Relaxed crystal structures

ScTa2C2 (R-3m), relaxed in r2SCAN:
{"group": "R-3m", "cell": {"a": 3.179, "c": 22.923}, "sites": [["Sc", "3a", 0, 0, 0], ["Ta", "6c", 0, 0, 0.2214], ["C", "6c", 0, 0, 0.3971]]}

ScTa4C3 (R-3m), relaxed in PBEsol:
{"group": "R-3m", "cell": {"a": 3.128, "c": 37.581}, "sites": [["Sc", "3a", 0, 0, 0], ["Ta", "6c", 0, 0, 0.265], ["Ta", "6c", 0, 0, 0.1337], ["C", "6c", 0, 0, 0.3717], ["C", "3b", 0, 0, 0.5]]}

TiTa4C3 (R-3m), relaxed in r2SCAN:
{"group": "R-3m", "cell": {"a": 3.113, "c": 36.923}, "sites": [["Ti", "3a", 0, 0, 0], ["Ta", "6c", 0, 0, 0.2667], ["Ta", "6c", 0, 0, 0.1327], ["C", "6c", 0, 0, 0.3679], ["C", "3b", 0, 0, 0.5]]}

ZrTa2C2 (R-3m), relaxed in PBEsol:
{"group": "R-3m", "cell": {"a": 3.17, "c": 22.833}, "sites": [["Zr", "3a", 0, 0, 0], ["Ta", "6c", 0, 0, 0.2198], ["C", "6c", 0, 0, 0.3965]]}

ScTa2C3 (P-3m1), relaxed in PBEsol:
{"group": "P-3m1", "cell": {"a": 3.162, "c": 7.805}, "sites": [["Sc", "1a", 0, 0, 0], ["Ta", "2d", "1/3", "2/3", 0.666], ["C", "2d", "1/3", "2/3", 0.1787], ["C", "1b", 0, 0, 0.5]]}

TiTa2C2 (P-3m1), relaxed in r2SCAN:
{"group": "P-3m1", "cell": {"a": 3.116, "c": 7.415}, "sites": [["Ti", "1a", 0, 0, 0], ["Ta", "2d", "1/3", "2/3", 0.6723], ["C", "2d", "1/3", "2/3", 0.1714]]}
